Relaxed structures from a DFT study of As on N's site in GaN (P63mc)

They can include metastable forms and reference structures, such as a clean host or a free molecule. Learned potentials proposed many of the starting structures, and made any amorphous part.

A periodic cell (AsGa150N149), relaxed in DD-r2SCAN (18.4% exact exchange):
300
Lattice="15.8551 0 0 -7.9275 13.7309 0 0 0 15.4707" pbc="T T T"
Ga -0.001 1.82 0
Ga 3.168 1.83 0.002
Ga 12.685 1.83 0.001
Ga -1.614 4.518 0.003
Ga 1.611 4.518 0.003
Ga 7.926 4.577 -0.001
Ga -3.169 7.325 0.001
Ga 3.167 7.325 0.001
Ga -4.822 10.076 0.003
Ga 4.82 10.076 0.003
Ga 7.926 10.072 0.001
Ga -6.352 12.821 0
Ga -0.001 12.812 0.001
Ga 6.35 12.821 0
Ga -3.21 12.868 0.003
Ga 3.207 12.868 0.003
Ga -0.001 7.045 0.102
Ga -1.827 10.208 0.102
Ga 1.825 10.209 0.102
N -0.001 1.827 1.945
N 3.167 1.83 1.946
N 6.339 1.832 1.943
N 9.513 1.832 1.943
N 12.685 1.83 1.946
N -1.592 4.562 1.95
N 1.589 4.562 1.95
N 4.756 4.575 1.943
N 7.926 4.577 1.944
N 11.097 4.575 1.943
N 6.343 7.324 1.943
N 9.51 7.324 1.943
N -4.773 10.072 1.95
N 7.926 10.072 1.946
N -6.347 12.818 1.945
N -3.182 12.828 1.95
N 3.18 12.828 1.95
N 6.344 12.818 1.945
N -3.171 7.324 1.951
N -0.001 7.266 2.02
N 3.169 7.324 1.951
N -1.637 10.098 2.02
N 1.634 10.098 2.02
N 4.771 10.072 1.95
N -0.001 12.815 1.951
Ga -0.001 9.154 2.54
Ga 1.583 0.915 2.581
Ga 4.753 0.924 2.584
Ga 7.926 0.921 2.575
Ga 11.1 0.924 2.584
Ga 14.269 0.915 2.581
Ga -0.001 3.655 2.582
Ga 3.176 3.655 2.584
Ga 6.342 3.662 2.578
Ga 9.51 3.662 2.578
Ga 12.677 3.655 2.584
Ga -1.608 6.386 2.612
Ga 1.605 6.386 2.611
Ga 4.76 6.405 2.575
Ga 7.926 6.407 2.578
Ga 11.093 6.405 2.575
Ga -3.202 9.147 2.611
Ga 3.199 9.147 2.611
Ga 6.349 9.152 2.584
Ga 9.503 9.152 2.584
Ga -4.764 11.904 2.582
Ga -1.595 11.929 2.611
Ga 1.593 11.929 2.612
Ga 4.761 11.904 2.582
Ga 7.926 11.901 2.581
N 1.584 0.916 4.525
N 4.755 0.92 4.526
N 7.926 0.923 4.52
N 11.098 0.92 4.526
N 14.268 0.916 4.525
N -0.001 3.659 4.525
N 3.173 3.659 4.526
N 6.342 3.662 4.522
N 9.511 3.662 4.522
N 12.679 3.659 4.526
N -1.598 6.399 4.545
N 1.595 6.399 4.545
N 4.761 6.404 4.519
N 7.926 6.407 4.522
N 11.091 6.404 4.52
N -3.185 9.149 4.545
N 3.182 9.149 4.545
N -0.001 9.154 4.503
N 6.345 9.152 4.526
N 9.508 9.152 4.526
N -4.761 11.902 4.525
N -1.589 11.914 4.545
N 1.586 11.914 4.545
N 4.758 11.902 4.525
N 7.926 11.9 4.525
Ga -0.001 7.324 5.145
Ga -1.587 10.069 5.145
Ga 1.584 10.069 5.145
Ga -0.001 1.829 5.159
Ga 3.169 1.831 5.161
Ga 6.341 1.834 5.158
Ga 9.511 1.834 5.158
Ga 12.683 1.831 5.16
Ga -1.589 4.567 5.162
Ga 1.586 4.567 5.162
Ga 4.758 4.576 5.158
Ga 7.926 4.577 5.157
Ga 11.094 4.576 5.158
Ga -3.184 7.317 5.163
Ga 3.181 7.317 5.163
Ga 6.343 7.321 5.158
Ga 9.51 7.321 5.158
Ga -4.768 10.073 5.162
Ga 4.765 10.073 5.162
Ga 7.926 10.07 5.16
Ga -6.345 12.817 5.159
Ga -3.181 12.822 5.162
Ga -0.001 12.829 5.163
Ga 3.178 12.822 5.162
Ga 6.343 12.817 5.159
N -0.001 1.829 7.102
N 3.169 1.831 7.103
N 6.341 1.832 7.102
N 9.512 1.832 7.102
N 12.683 1.831 7.103
N -1.588 4.567 7.1
N 1.585 4.567 7.1
N 4.757 4.576 7.102
N 7.926 4.577 7.102
N 11.096 4.576 7.102
N -3.181 7.318 7.098
N -0.001 7.32 7.093
N 3.179 7.318 7.098
N 6.342 7.322 7.102
N 9.51 7.322 7.102
N -4.767 10.074 7.1
N -1.59 10.071 7.093
N 1.587 10.071 7.093
N 4.764 10.074 7.1
N 7.926 10.07 7.103
N -6.345 12.817 7.102
N -3.181 12.821 7.1
N -0.001 12.826 7.098
N 3.178 12.821 7.1
N 6.343 12.817 7.102
Ga 1.584 0.915 7.736
Ga 4.755 0.919 7.736
Ga 7.926 0.92 7.739
Ga 11.098 0.919 7.736
Ga 14.269 0.915 7.736
Ga -0.001 3.658 7.736
Ga 3.172 3.66 7.737
Ga 6.341 3.662 7.737
Ga 9.511 3.662 7.737
Ga 12.68 3.66 7.737
Ga -1.595 6.401 7.713
Ga 1.592 6.401 7.713
Ga 4.759 6.405 7.739
Ga 7.926 6.407 7.737
Ga 11.093 6.405 7.739
Ga -3.182 9.151 7.713
Ga -0.001 9.154 7.716
Ga 3.18 9.151 7.713
Ga 6.343 9.153 7.737
Ga 9.509 9.153 7.736
Ga -4.761 11.902 7.736
Ga -1.589 11.911 7.713
Ga 1.586 11.911 7.713
Ga 4.759 11.902 7.736
Ga 7.926 11.901 7.736
N -3.192 9.146 9.65
N 1.584 0.915 9.679
N 4.755 0.92 9.679
N 7.926 0.918 9.683
N 11.097 0.92 9.679
N 14.269 0.915 9.679
N -0.001 3.66 9.678
N 3.173 3.659 9.679
N 6.341 3.662 9.68
N 9.511 3.662 9.681
N 12.679 3.659 9.679
N -1.604 6.395 9.65
N 1.601 6.395 9.65
N 4.758 6.407 9.683
N 7.926 6.407 9.681
N 11.095 6.407 9.683
N 3.19 9.146 9.65
N -0.001 9.154 9.666
N 6.344 9.152 9.679
N 9.508 9.152 9.679
N -4.759 11.901 9.678
N -1.59 11.922 9.65
N 1.587 11.922 9.65
N 4.757 11.901 9.678
N 7.926 11.901 9.679
Ga -0.001 7.285 10.236
Ga -1.62 10.089 10.236
Ga 1.617 10.089 10.236
Ga -0.001 1.83 10.313
Ga 3.169 1.83 10.312
Ga 6.341 1.832 10.315
Ga 9.512 1.832 10.315
Ga 12.684 1.83 10.311
Ga -1.59 4.572 10.309
Ga 1.587 4.572 10.309
Ga 4.756 4.577 10.315
Ga 7.926 4.577 10.314
Ga 11.096 4.577 10.315
Ga -3.172 7.324 10.307
Ga 3.169 7.324 10.307
Ga 6.342 7.323 10.315
Ga 9.511 7.323 10.315
Ga -4.764 10.07 10.309
Ga 4.761 10.07 10.309
Ga 7.926 10.07 10.311
Ga -6.344 12.816 10.313
Ga -3.175 12.821 10.309
Ga -0.001 12.815 10.307
Ga 3.173 12.82 10.309
Ga 6.342 12.816 10.313
N -0.001 7.266 12.158
N -1.636 10.098 12.158
N 1.633 10.098 12.158
N -0.001 1.828 12.257
N 3.168 1.83 12.253
N 6.342 1.831 12.259
N 9.51 1.831 12.259
N 12.685 1.83 12.253
N -1.589 4.569 12.252
N 1.586 4.569 12.252
N 4.756 4.578 12.259
N 7.926 4.577 12.257
N 11.097 4.578 12.259
N -3.166 7.327 12.258
N 3.163 7.327 12.258
N 6.34 7.322 12.259
N 9.513 7.322 12.259
N -4.766 10.072 12.252
N 4.763 10.072 12.252
N 7.926 10.072 12.253
N -6.346 12.817 12.257
N -3.179 12.821 12.252
N -0.001 12.808 12.258
N 3.176 12.821 12.252
N 6.343 12.817 12.257
Ga -0.001 9.154 12.551
Ga 1.584 0.916 12.89
Ga 4.753 0.919 12.887
Ga 7.926 0.911 12.893
Ga 11.099 0.919 12.887
Ga 14.268 0.916 12.889
Ga -0.001 3.658 12.889
Ga 3.172 3.658 12.887
Ga 6.342 3.662 12.892
Ga 9.511 3.662 12.892
Ga 12.681 3.658 12.887
Ga -1.579 6.402 12.884
Ga 1.577 6.402 12.884
Ga 4.751 6.41 12.893
Ga 7.926 6.407 12.892
Ga 11.101 6.41 12.893
Ga -3.174 9.164 12.884
Ga 3.171 9.164 12.884
Ga 6.345 9.154 12.887
Ga 9.508 9.154 12.887
Ga -4.761 11.902 12.889
Ga -1.596 11.897 12.884
Ga 1.593 11.897 12.884
Ga 4.758 11.902 12.889
Ga 7.926 11.9 12.889
N 1.584 0.915 14.836
N 4.747 0.943 14.83
N 7.926 0.917 14.839
N 11.106 0.943 14.83
N 14.269 0.915 14.836
N -0.001 3.645 14.838
N 3.189 3.641 14.83
N 12.663 3.641 14.83
N 6.344 3.664 14.836
N 9.508 3.664 14.836
N -1.627 6.324 14.835
N 1.624 6.324 14.835
N 4.756 6.407 14.839
N 7.926 6.404 14.836
N 11.096 6.407 14.839
N 6.369 9.148 14.83
N 9.484 9.148 14.83
N -3.265 9.162 14.835
As -0.001 9.154 14.806
N 3.263 9.162 14.835
N -4.772 11.908 14.838
N 4.769 11.908 14.838
N 7.926 11.901 14.835
N -1.64 11.977 14.835
N 1.637 11.977 14.835
Ga 6.342 1.835 15.468
Ga 9.511 1.835 15.468
Ga 4.759 4.576 15.468
Ga 11.093 4.576 15.468
Ga 6.344 7.32 15.468
Ga 9.509 7.32 15.468

A periodic cell (AsGa150N149, charge +1, net moment 1 μB), relaxed in r2SCAN:
300
Lattice="15.919 0 0 -7.9595 13.7863 0 0 0 15.5531" pbc="T T T"
Ga -0.001 1.823 0.001
Ga 3.179 1.838 0.003
Ga 12.739 1.838 0.003
Ga 6.367 1.852 -0.001
Ga 9.55 1.852 -0.001
Ga -1.616 4.531 0.005
Ga 1.615 4.531 0.005
Ga 4.778 4.596 -0.001
Ga 7.959 4.6 0
Ga 11.14 4.596 -0.001
Ga -3.179 7.343 0.01
Ga 3.177 7.343 0.01
Ga 6.368 7.347 0
Ga 9.549 7.347 0
Ga -4.83 10.122 0.008
Ga 4.829 10.122 0.008
Ga 7.959 10.114 0.003
Ga -6.378 12.872 0.002
Ga -3.227 12.932 0.008
Ga -0.001 12.891 0.009
Ga 3.225 12.932 0.008
Ga 6.376 12.872 0.002
Ga 0 7.059 0.117
Ga -1.841 10.297 0.133
Ga 1.84 10.297 0.133
N -0.001 1.831 1.953
N 3.181 1.836 1.954
N 6.365 1.843 1.952
N 9.553 1.843 1.952
N 12.737 1.836 1.954
N -1.596 4.58 1.958
N 1.595 4.58 1.958
N 4.774 4.595 1.952
N 7.959 4.598 1.953
N 11.144 4.595 1.952
N -0.001 7.296 2.033
N -3.18 7.353 1.961
N 3.179 7.353 1.961
N 6.368 7.354 1.952
N 9.55 7.354 1.952
N -4.784 10.111 1.956
N -1.635 10.142 2.03
N 1.633 10.142 2.03
N 4.783 10.111 1.956
N 7.959 10.111 1.952
N -6.37 12.866 1.953
N -3.191 12.878 1.959
N -0.001 12.872 1.962
N 3.19 12.878 1.959
N 6.369 12.866 1.953
Ga 1.591 0.917 2.597
Ga 4.773 0.931 2.601
Ga 7.959 0.934 2.594
Ga 11.145 0.931 2.601
Ga 14.327 0.917 2.597
Ga -0.001 3.666 2.598
Ga 3.189 3.669 2.6
Ga 6.368 3.68 2.594
Ga 9.55 3.68 2.594
Ga 12.728 3.669 2.6
Ga -1.614 6.406 2.633
Ga 1.613 6.405 2.633
Ga 4.781 6.429 2.593
Ga 7.959 6.433 2.595
Ga 11.137 6.429 2.593
Ga -3.215 9.177 2.633
Ga -0.001 9.182 2.574
Ga 3.213 9.177 2.633
Ga 6.375 9.187 2.599
Ga 9.543 9.187 2.599
Ga 7.959 11.948 2.597
Ga -4.781 11.952 2.6
Ga -1.597 11.989 2.638
Ga 1.596 11.989 2.638
Ga 4.78 11.952 2.6
N 1.592 0.918 4.547
N 4.775 0.923 4.549
N 7.959 0.928 4.544
N 11.142 0.923 4.549
N 14.326 0.918 4.547
N -0.001 3.672 4.547
N 3.187 3.674 4.548
N 6.368 3.678 4.545
N 9.55 3.678 4.545
N 12.731 3.674 4.548
N 4.78 6.431 4.543
N 7.959 6.434 4.545
N 11.138 6.431 4.543
N -0.001 9.19 4.532
N 6.369 9.19 4.547
N 9.548 9.19 4.547
N -4.778 11.949 4.547
N 4.776 11.949 4.547
N 7.959 11.947 4.547
N -1.603 6.424 4.571
N 1.601 6.424 4.571
N -3.194 9.187 4.568
N 3.193 9.187 4.568
N -1.593 11.961 4.572
N 1.592 11.961 4.572
Ga -0.001 1.834 5.188
Ga 3.182 1.838 5.19
Ga 6.367 1.844 5.188
Ga 9.551 1.844 5.188
Ga 12.735 1.838 5.19
Ga -1.594 4.582 5.192
Ga 1.593 4.582 5.192
Ga 4.777 4.594 5.188
Ga 7.959 4.597 5.186
Ga 11.14 4.594 5.188
Ga -3.196 7.345 5.195
Ga -0.001 7.349 5.18
Ga 3.195 7.345 5.195
Ga 6.369 7.351 5.188
Ga 9.549 7.351 5.188
Ga -4.786 10.114 5.193
Ga -1.593 10.111 5.182
Ga 1.591 10.111 5.182
Ga 4.785 10.114 5.193
Ga 7.959 10.11 5.189
Ga -6.371 12.868 5.188
Ga -3.194 12.876 5.194
Ga -0.001 12.885 5.198
Ga 3.193 12.876 5.194
Ga 6.369 12.868 5.188
N -0.001 1.834 7.138
N 3.182 1.837 7.139
N 6.367 1.841 7.14
N 9.551 1.841 7.14
N 12.735 1.837 7.139
N -1.593 4.584 7.138
N 1.592 4.584 7.138
N 4.776 4.595 7.139
N 7.959 4.596 7.138
N 11.142 4.595 7.139
N -3.193 7.348 7.136
N -0.001 7.349 7.134
N 3.192 7.348 7.136
N 6.368 7.353 7.139
N 9.55 7.353 7.139
N -4.784 10.114 7.138
N -1.595 10.112 7.134
N 1.594 10.112 7.134
N 4.783 10.114 7.138
N 7.959 10.11 7.139
N -6.37 12.867 7.139
N -3.193 12.873 7.139
N -0.001 12.879 7.138
N 3.191 12.873 7.139
N 6.369 12.867 7.139
Ga 1.591 0.918 7.777
Ga 4.775 0.924 7.779
Ga 7.959 0.927 7.782
Ga 11.143 0.924 7.779
Ga 14.327 0.918 7.777
Ga -0.001 3.67 7.778
Ga 3.186 3.674 7.778
Ga 6.368 3.678 7.778
Ga 9.55 3.678 7.778
Ga 12.732 3.674 7.778
Ga -1.602 6.424 7.755
Ga 1.6 6.424 7.755
Ga 4.78 6.431 7.781
Ga 7.959 6.433 7.778
Ga 11.138 6.431 7.781
Ga -3.195 9.187 7.757
Ga -0.001 9.19 7.76
Ga 3.194 9.187 7.757
Ga 6.37 9.189 7.779
Ga 9.548 9.189 7.779
Ga 7.959 11.948 7.778
Ga -4.78 11.95 7.778
Ga -1.595 11.961 7.757
Ga 1.593 11.961 7.757
Ga 4.779 11.95 7.778
N 1.591 0.918 9.729
N 4.775 0.924 9.73
N 7.959 0.924 9.734
N 11.143 0.924 9.73
N 14.327 0.918 9.729
N -0.001 3.673 9.729
N 3.187 3.673 9.729
N 6.368 3.678 9.731
N 9.55 3.678 9.731
N 12.731 3.673 9.729
N -1.611 6.418 9.701
N 1.609 6.418 9.701
N 4.777 6.433 9.733
N 7.959 6.434 9.731
N 11.14 6.433 9.733
N -3.204 9.183 9.704
N -0.001 9.19 9.722
N 3.202 9.183 9.704
N 6.37 9.189 9.731
N 9.548 9.189 9.731
N -4.777 11.949 9.73
N 4.776 11.949 9.73
N 7.959 11.948 9.73
N -1.595 11.971 9.704
N 1.594 11.971 9.704
Ga -0.001 7.308 10.286
Ga -1.626 10.131 10.286
Ga 1.625 10.131 10.286
Ga -0.001 1.835 10.367
Ga 3.182 1.837 10.365
Ga 6.367 1.842 10.369
Ga 9.551 1.842 10.369
Ga 12.736 1.837 10.365
Ga -1.595 4.587 10.362
Ga 1.594 4.587 10.362
Ga 4.776 4.595 10.369
Ga 7.959 4.596 10.368
Ga 11.142 4.595 10.369
Ga -3.185 7.35 10.36
Ga 3.183 7.35 10.36
Ga 6.368 7.351 10.368
Ga 9.55 7.351 10.368
Ga -4.783 10.111 10.362
Ga 4.781 10.111 10.362
Ga 7.959 10.111 10.366
Ga -6.37 12.868 10.367
Ga -3.189 12.875 10.362
Ga -0.001 12.872 10.36
Ga 3.187 12.875 10.362
Ga 6.368 12.868 10.367
N -0.001 7.292 12.221
N -1.639 10.141 12.226
N 1.637 10.141 12.226
N -0.001 1.832 12.32
N 3.181 1.836 12.317
N 6.368 1.841 12.322
N 9.55 1.841 12.322
N 12.737 1.836 12.317
N -1.594 4.585 12.316
N 1.592 4.585 12.316
N 4.774 4.598 12.323
N 7.959 4.597 12.321
N 11.144 4.598 12.323
N -3.176 7.356 12.323
N 3.174 7.356 12.323
N 6.365 7.352 12.323
N 9.553 7.352 12.323
N -4.781 10.112 12.319
N 4.779 10.111 12.32
N 7.959 10.11 12.32
N -6.37 12.866 12.321
N -3.19 12.874 12.317
N -0.001 12.864 12.323
N 3.188 12.874 12.317
N 6.368 12.866 12.321
Ga -0.001 9.184 12.591
Ga -1.586 6.421 12.947
Ga 1.585 6.421 12.947
Ga -3.183 9.198 12.939
Ga 3.182 9.198 12.939
Ga -1.6 11.953 12.944
Ga 1.599 11.953 12.944
Ga 1.591 0.918 12.957
Ga 4.773 0.927 12.953
Ga 7.959 0.923 12.959
Ga 11.144 0.927 12.953
Ga 14.326 0.918 12.957
Ga -0.001 3.669 12.956
Ga 3.186 3.672 12.953
Ga 6.368 3.68 12.959
Ga 9.55 3.68 12.959
Ga 12.732 3.672 12.953
Ga 4.771 6.435 12.959
Ga 7.959 6.433 12.959
Ga 11.146 6.435 12.959
Ga 6.37 9.189 12.951
Ga 9.548 9.189 12.951
Ga 7.959 11.948 12.957
Ga -4.779 11.951 12.955
Ga 4.777 11.951 12.955
N 1.593 0.915 14.912
N 4.769 0.95 14.906
N 7.959 0.932 14.915
N 11.148 0.95 14.906
N 14.325 0.915 14.912
N -0.001 3.656 14.915
N 3.202 3.657 14.907
N 6.369 3.685 14.912
N 9.548 3.685 14.912
N 12.716 3.657 14.907
N -1.629 6.352 14.912
N 1.628 6.351 14.912
N 4.772 6.438 14.916
N 7.959 6.436 14.913
N 11.146 6.438 14.916
N -3.227 9.198 14.911
As -0.001 9.181 14.868
N 3.225 9.198 14.911
N 6.381 9.185 14.907
N 9.536 9.185 14.907
N 7.959 11.945 14.912
N -4.782 11.954 14.915
N -1.636 12.032 14.911
N 1.635 12.031 14.911
N 4.781 11.954 14.915

A periodic cell (AsGa150N149), relaxed in r2SCAN:
300
Lattice="15.919 0 0 -7.9595 13.7863 0 0 0 15.5531" pbc="T T T"
Ga -0.001 1.828 0.001
Ga 3.181 1.837 0.002
Ga 12.737 1.837 0.002
Ga -1.619 4.537 0.004
Ga 1.618 4.537 0.004
Ga 7.959 4.595 0
Ga -3.182 7.354 0.003
Ga 3.18 7.354 0.003
Ga -4.841 10.116 0.004
Ga 4.84 10.116 0.004
Ga 7.959 10.112 0.002
Ga -6.377 12.873 0.001
Ga -3.222 12.92 0.004
Ga -0.001 12.864 0.003
Ga 3.221 12.92 0.004
Ga 6.376 12.873 0.001
Ga -0.001 7.075 0.103
Ga -1.833 10.249 0.103
Ga 1.832 10.249 0.103
N -0.001 1.834 1.955
N 3.181 1.837 1.955
N 6.365 1.84 1.953
N 9.552 1.84 1.953
N 12.737 1.837 1.955
N -1.598 4.581 1.959
N 1.597 4.581 1.959
N 4.776 4.593 1.953
N 7.959 4.595 1.954
N 11.142 4.593 1.953
N -0.001 7.295 2.03
N -3.183 7.353 1.96
N 3.182 7.353 1.96
N 6.369 7.353 1.953
N 9.549 7.353 1.953
N -4.792 10.113 1.959
N -1.643 10.139 2.03
N 1.641 10.139 2.03
N 4.79 10.113 1.959
N 7.959 10.113 1.955
N -6.372 12.869 1.955
N -3.195 12.879 1.959
N -0.001 12.866 1.96
N 3.193 12.879 1.959
N 6.371 12.869 1.955
Ga 1.59 0.919 2.596
Ga 4.773 0.927 2.598
Ga 7.959 0.924 2.589
Ga 11.145 0.927 2.598
Ga 14.327 0.919 2.596
Ga -0.001 3.67 2.596
Ga 3.189 3.67 2.598
Ga 6.368 3.677 2.592
Ga 9.55 3.677 2.592
Ga 12.729 3.67 2.598
Ga -1.614 6.412 2.626
Ga 1.612 6.412 2.626
Ga 4.78 6.431 2.589
Ga 7.959 6.432 2.592
Ga 11.138 6.431 2.589
Ga -3.214 9.184 2.626
Ga -0.001 9.191 2.553
Ga 3.213 9.184 2.626
Ga 6.375 9.189 2.598
Ga 9.542 9.189 2.598
Ga 7.959 11.949 2.596
Ga -4.782 11.952 2.596
Ga -1.601 11.977 2.626
Ga 1.6 11.977 2.626
Ga 4.781 11.952 2.596
N 1.591 0.919 4.548
N 4.775 0.924 4.549
N 7.959 0.926 4.543
N 11.143 0.924 4.549
N 14.326 0.919 4.548
N -0.001 3.673 4.548
N 3.187 3.674 4.549
N 6.368 3.677 4.546
N 9.55 3.677 4.546
N 12.731 3.674 4.549
N 4.781 6.43 4.543
N 7.959 6.433 4.546
N 11.137 6.43 4.543
N -0.001 9.191 4.525
N 6.371 9.189 4.549
N 9.547 9.189 4.549
N -4.779 11.95 4.548
N 4.778 11.95 4.548
N 7.959 11.948 4.548
N -1.603 6.425 4.568
N 1.602 6.425 4.568
N -3.197 9.186 4.568
N 3.196 9.186 4.568
N -1.594 11.962 4.568
N 1.593 11.962 4.568
Ga -0.001 1.836 5.187
Ga 3.183 1.838 5.189
Ga 6.368 1.841 5.187
Ga 9.55 1.841 5.186
Ga 12.735 1.838 5.189
Ga -1.594 4.585 5.19
Ga 1.593 4.585 5.19
Ga 4.778 4.595 5.186
Ga 7.959 4.595 5.185
Ga 11.14 4.595 5.186
Ga -3.196 7.346 5.191
Ga 3.195 7.346 5.191
Ga -0.001 7.353 5.173
Ga 6.369 7.351 5.186
Ga 9.549 7.351 5.186
Ga -4.786 10.114 5.19
Ga -1.592 10.11 5.173
Ga 1.591 10.11 5.173
Ga 4.785 10.114 5.19
Ga 7.959 10.11 5.189
Ga -6.37 12.868 5.187
Ga -3.193 12.874 5.19
Ga -0.001 12.881 5.191
Ga 3.191 12.874 5.19
Ga 6.369 12.868 5.187
N -0.001 1.836 7.139
N 3.182 1.838 7.14
N 6.367 1.84 7.139
N 9.551 1.84 7.139
N 12.735 1.838 7.14
N -1.593 4.586 7.137
N 1.592 4.586 7.137
N 4.776 4.595 7.139
N 7.959 4.595 7.139
N 11.141 4.595 7.139
N -3.194 7.348 7.135
N -0.001 7.349 7.129
N 3.192 7.348 7.135
N 6.368 7.352 7.139
N 9.55 7.352 7.139
N -4.785 10.114 7.137
N -1.595 10.112 7.129
N 1.594 10.112 7.129
N 4.784 10.114 7.137
N 7.959 10.111 7.14
N -6.37 12.868 7.139
N -3.193 12.873 7.137
N -0.001 12.878 7.135
N 3.191 12.873 7.137
N 6.369 12.868 7.139
Ga 1.591 0.919 7.778
Ga 4.775 0.922 7.779
Ga 7.959 0.924 7.782
Ga 11.143 0.922 7.779
Ga 14.327 0.919 7.778
Ga -0.001 3.672 7.778
Ga 3.186 3.675 7.779
Ga 6.368 3.677 7.779
Ga 9.55 3.677 7.779
Ga 12.732 3.675 7.779
Ga -1.6 6.427 7.755
Ga 1.599 6.427 7.755
Ga 4.779 6.431 7.782
Ga 7.959 6.433 7.779
Ga 11.138 6.431 7.782
Ga -3.194 9.188 7.755
Ga -0.001 9.191 7.758
Ga 3.193 9.188 7.755
Ga 6.37 9.19 7.779
Ga 9.548 9.19 7.779
Ga 7.959 11.949 7.778
Ga -4.78 11.95 7.778
Ga -1.594 11.958 7.755
Ga 1.593 11.958 7.755
Ga 4.778 11.95 7.778
N 1.591 0.919 9.729
N 4.775 0.923 9.729
N 7.959 0.922 9.733
N 11.143 0.923 9.729
N 14.327 0.919 9.729
N -0.001 3.675 9.729
N 3.187 3.674 9.729
N 6.368 3.677 9.731
N 9.55 3.677 9.731
N 12.731 3.674 9.729
N -1.61 6.421 9.701
N 1.608 6.421 9.701
N 4.777 6.432 9.733
N 7.959 6.433 9.731
N 11.14 6.432 9.733
N -3.204 9.183 9.701
N -0.001 9.191 9.716
N 3.203 9.183 9.701
N 6.371 9.189 9.729
N 9.547 9.189 9.729
N -4.778 11.949 9.729
N 4.777 11.949 9.729
N 7.959 11.949 9.729
N -1.595 11.97 9.701
N 1.594 11.97 9.701
Ga -0.001 7.315 10.292
Ga -1.626 10.129 10.292
Ga 1.624 10.129 10.292
Ga -0.001 1.837 10.369
Ga 3.182 1.838 10.367
Ga 6.367 1.839 10.371
Ga 9.551 1.839 10.371
Ga 12.735 1.838 10.367
Ga -1.595 4.591 10.364
Ga 1.594 4.591 10.364
Ga 4.776 4.595 10.371
Ga 7.959 4.595 10.37
Ga 11.142 4.595 10.371
Ga -3.184 7.353 10.363
Ga 3.183 7.353 10.363
Ga 6.368 7.352 10.371
Ga 9.55 7.352 10.371
Ga -4.782 10.11 10.364
Ga 4.781 10.11 10.364
Ga 7.959 10.111 10.367
Ga -6.369 12.868 10.369
Ga -3.187 12.872 10.364
Ga -0.001 12.867 10.363
Ga 3.186 12.872 10.364
Ga 6.368 12.868 10.369
N -0.001 7.296 12.223
N -1.642 10.139 12.223
N 1.641 10.139 12.223
N -0.001 1.836 12.321
N 3.181 1.837 12.318
N 6.368 1.838 12.323
N 9.55 1.838 12.323
N 12.737 1.837 12.318
N -1.594 4.587 12.316
N 1.593 4.587 12.316
N 4.775 4.597 12.323
N 7.959 4.595 12.322
N 11.142 4.597 12.323
N -3.178 7.357 12.323
N 3.176 7.357 12.323
N 6.366 7.352 12.323
N 9.552 7.352 12.323
N -4.784 10.113 12.316
N 4.783 10.113 12.316
N 7.959 10.112 12.318
N -6.371 12.869 12.321
N -3.191 12.873 12.316
N -0.001 12.859 12.323
N 3.189 12.873 12.316
N 6.369 12.869 12.321
Ga -0.001 9.191 12.624
Ga 1.591 0.919 12.959
Ga 4.773 0.923 12.956
Ga 7.959 0.915 12.963
Ga 11.145 0.923 12.956
Ga 14.327 0.919 12.959
Ga -0.001 3.673 12.958
Ga 3.185 3.673 12.956
Ga 6.368 3.677 12.961
Ga 9.55 3.677 12.961
Ga 12.733 3.673 12.956
Ga -1.585 6.428 12.954
Ga 1.584 6.428 12.954
Ga 4.771 6.436 12.963
Ga 7.959 6.433 12.961
Ga 11.147 6.436 12.963
Ga -3.186 9.2 12.954
Ga 3.185 9.2 12.954
Ga 6.371 9.191 12.956
Ga 9.547 9.191 12.956
Ga -4.779 11.95 12.958
Ga -1.602 11.945 12.954
Ga 1.6 11.945 12.954
Ga 4.778 11.95 12.958
Ga 7.959 11.948 12.959
N 1.591 0.919 14.913
N 4.767 0.947 14.908
N 7.959 0.921 14.917
N 11.151 0.947 14.908
N 14.327 0.919 14.913
N -0.001 3.66 14.916
N 3.203 3.655 14.908
N 6.37 3.678 14.914
N 9.547 3.678 14.914
N 12.715 3.655 14.908
N -1.633 6.349 14.913
N 1.632 6.349 14.913
N 4.776 6.433 14.917
N 7.959 6.43 14.914
N 11.141 6.433 14.917
N -3.278 9.198 14.913
As -0.001 9.191 14.886
N 3.277 9.198 14.913
N 6.395 9.184 14.908
N 9.522 9.184 14.908
N 7.959 11.949 14.913
N -4.79 11.956 14.916
N -1.646 12.026 14.913
N 1.644 12.026 14.913
N 4.789 11.956 14.916
Ga 6.368 1.842 15.551
Ga 9.55 1.842 15.551
Ga 4.779 4.594 15.551
Ga 11.139 4.594 15.551
Ga 6.37 7.35 15.551
Ga 9.548 7.35 15.551
